Relaxed surfaces of MnSi2 (I4/mmm)

Miller indices refer to the conventional cell with roughly a = 3.1 Å, c = 7.3 Å. A slab's termination, or an adsorbate's site, needn't be the most stable one. Unless it was free, the lattice is the bulk crystal's, which may come from another functional.

A (110) slab (10 Mn and 20 Si atoms), relaxed in PBEsol with the first 6 atoms held:
30
Lattice="4.3445 0 0 0 7.3105 0 0 0 22.969" pbc="T T F"
Mn 2.172 0 11.485
Si 0 1.191 11.485
Si 2.172 2.464 11.485
Mn 0 3.655 11.485
Si 2.172 4.846 11.485
Si 0 6.12 11.485
Si 0 1.197 7.084
Si 2.172 2.458 7.084
Si 2.172 4.852 7.084
Si 0 6.113 7.084
Mn 2.172 0 7.391
Mn 0 3.655 7.391
Si 2.172 1.202 9.311
Si 0 2.453 9.311
Si 0 4.857 9.311
Si 2.172 6.108 9.311
Mn 0 0 9.367
Mn 2.172 3.655 9.367
Mn 0 0 13.602
Mn 2.172 3.655 13.602
Si 2.172 1.202 13.658
Si 0 2.453 13.658
Si 0 4.857 13.658
Si 2.172 6.108 13.658
Mn 2.172 0 15.578
Mn 0 3.655 15.578
Si 0 1.197 15.885
Si 2.172 2.458 15.885
Si 2.172 4.852 15.885
Si 0 6.113 15.885

A (101) slab (8 Mn and 16 Si atoms), relaxed in PBEsol:
24
Lattice="3.072 0 0 0 7.9297 0 0 0 24.6859" pbc="T T F"
Si 1.536 1.472 7.211
Si 0 5.437 7.211
Mn 1.536 3.846 8.313
Mn 0 7.811 8.313
Si 0 2.178 9.041
Si 1.536 6.143 9.041
Si 1.536 0.436 10.004
Si 0 4.4 10.004
Mn 1.536 2.73 10.989
Mn 0 6.695 10.989
Si 0 1.074 11.886
Si 1.536 5.039 11.886
Si 0 3.286 12.8
Si 1.536 7.25 12.8
Mn 1.536 1.629 13.697
Mn 0 5.594 13.697
Si 1.536 3.924 14.682
Si 0 7.889 14.682
Si 0 2.181 15.645
Si 1.536 6.146 15.645
Mn 1.536 0.513 16.373
Mn 0 4.478 16.373
Si 1.536 2.887 17.475
Si 0 6.852 17.475

A (211) slab (16 Mn and 32 Si atoms), relaxed in PBEsol:
48
Lattice="6.8693 0 0 -2.7477 7.4385 0 0 0 24.6419" pbc="T T F"
Si 0.302 2.474 7.183
Si 2.362 6.193 7.183
Mn 0.127 0.081 7.916
Mn 2.188 3.801 7.916
Si 2.203 1.336 8.068
Si 4.263 5.055 8.068
Si 4.175 2.728 8.473
Si -0.634 6.447 8.473
Mn 4.145 0.288 9.123
Mn -0.663 4.007 9.123
Si 6.188 1.616 9.349
Si 1.38 5.335 9.349
Si 1.424 2.955 9.868
Si 3.484 6.674 9.868
Mn 1.474 0.529 10.405
Mn 3.535 4.249 10.405
Si 3.49 1.837 10.783
Si -1.318 5.557 10.783
Si 5.545 3.196 11.21
Si 0.737 6.916 11.21
Mn 5.548 0.771 11.644
Mn 0.74 4.49 11.644
Si 0.7 2.06 12.09
Si 2.761 5.779 12.09
Si 2.735 3.436 12.552
Si -2.074 7.155 12.552
Mn 2.695 1.006 12.998
Mn 4.756 4.725 12.998
Si 4.759 2.299 13.432
Si -0.05 6.018 13.432
Si -0.056 3.658 13.859
Si 2.005 7.377 13.859
Mn -0.1 1.247 14.237
Mn 1.961 4.966 14.237
Si 2.011 2.541 14.774
Si 4.072 6.26 14.774
Si 2.055 0.161 15.293
Si 4.116 3.88 15.293
Mn 4.098 1.488 15.519
Mn -0.711 5.208 15.519
Si -0.74 2.768 16.169
Si 1.321 6.487 16.169
Si 6.041 0.44 16.574
Si 1.232 4.16 16.574
Mn 1.247 1.695 16.726
Mn 3.308 5.414 16.726
Si 3.133 3.022 17.459
Si -1.675 6.741 17.459
